Relaxed structures: Pm-3m LaMg(111) on P63/mmc Hf(0001)

1 cell of LaMg(111) on 3 of Hf(0001), with [1-10] along [1-100]; the film is strained by −1.7% and −1.7% in the plane and +0.8% along its normal. The learned potential PET-MAD placed the film on the substrate, for up to three pairs of terminations. DFT then relaxed up to 6 Å on each side of the interface, with the rest of the substrate held and the rest of the film rigid, and the same atoms of each slab alone.

The strained slab of Pm-3m LaMg(111) alone (6 La and 6 Mg atoms), relaxed in r2SCAN+rVV10:
12
Lattice="0 5.5126 0 -4.7741 -2.7563 0 0 0 25.6" pbc="T T F"
La -3.191 1.825 6.691
Mg -0.01 1.823 7.793
La -1.601 4.586 8.903
Mg -3.192 1.834 10.049
La -0.015 1.829 11.172
Mg -1.603 -0.919 12.337
La -3.194 1.837 13.49
Mg -0.012 1.836 14.586
La -1.607 -0.92 15.738
Mg -3.199 1.831 17.09
La -0.018 1.83 17.977
Mg -1.61 -0.928 18.905

The interface (15 Hf, 6 La and 6 Mg atoms), relaxed in r2SCAN+rVV10:
27
Lattice="0 5.5126 0 -4.7741 -2.7563 0 0 0 38.4" pbc="T T F"
Hf -3.186 -1.838 6.993
Hf -1.595 0.919 6.993
Hf -0.003 3.675 6.993
Hf -3.183 1.836 9.414
Hf -0.001 1.836 9.414
Hf -1.592 4.593 9.414
Hf -3.183 -1.837 11.976
Hf -1.591 0.919 11.976
Hf 0 3.675 11.976
Hf -4.772 -0.921 14.526
Hf -3.183 1.837 14.522
Hf -1.591 4.591 14.466
Hf -1.604 0.878 16.917
Hf -3.142 3.682 16.92
Hf -0.027 3.706 16.919
Mg -0.01 1.85 19.364
La -1.606 -0.907 20.044
Mg -3.198 1.84 21.144
La -0.006 1.847 22.651
Mg -1.596 -0.906 23.612
La -3.194 1.84 24.787
Mg -0.012 1.84 25.94
La -1.604 -0.915 27.025
Mg -3.197 1.84 28.279
La -0.015 1.84 29.426
Mg -1.605 -0.921 30.394
La -3.198 1.832 31.57

The strained slab of Pm-3m LaMg(111) alone (6 La and 6 Mg atoms), relaxed in r2SCAN+rVV10:
12
Lattice="0 5.5126 0 -4.7741 -2.7563 0 0 0 25.6" pbc="T T F"
Mg -4.771 -0.92 6.642
La -1.591 4.592 7.636
Mg -3.181 1.839 8.516
La -4.772 -0.913 9.885
Mg -1.589 -0.911 10.978
La -3.181 1.848 12.12
Mg -4.772 -0.909 13.274
La -1.591 -0.907 14.358
Mg -3.183 1.848 15.612
La -0.002 1.848 16.759
Mg -1.592 -0.913 17.727
La -3.185 1.84 18.904
